Relaxed crystal structures

Ti2Pt3 (Cmcm), relaxed in r2SCAN:
{"group": "Cmcm", "cell": {"a": 14.176, "b": 4.751, "c": 4.63}, "sites": [["Ti", "8g", 0.1087, 0.2237, 0.25], ["Pt", "4c", 0, 0.6979, 0.25], ["Pt", "8g", 0.1937, 0.7118, 0.25]]}

Co2Pt3 (I4/mmm), relaxed in r2SCAN:
{"group": "I4/mmm", "cell": {"a": 2.699, "c": 18.881}, "sites": [["Co", "4e", 0, 0, 0.4016], ["Pt", "2a", 0, 0, 0], ["Pt", "4e", 0, 0, 0.1936]]}

Ru2Pt3 (R-3m), relaxed in r2SCAN:
{"group": "R-3m", "cell": {"a": 2.724, "c": 34.09}, "sites": [["Ru", "6c", 0, 0, 0.1966], ["Pt", "3a", 0, 0, 0], ["Pt", "6c", 0, 0, 0.4034]]}

Ru2Pt3 (I4/mmm), relaxed in r2SCAN:
{"group": "I4/mmm", "cell": {"a": 2.719, "c": 19.69}, "sites": [["Pt", "2a", 0, 0, 0], ["Pt", "4e", 0, 0, 0.3946], ["Ru", "4e", 0, 0, 0.2056]]}

Pd2Pt3 (I4/mmm), relaxed in r2SCAN:
{"group": "I4/mmm", "cell": {"a": 2.773, "c": 19.679}, "sites": [["Pt", "2a", 0, 0, 0], ["Pt", "4e", 0, 0, 0.1997], ["Pd", "4e", 0, 0, 0.4001]]}
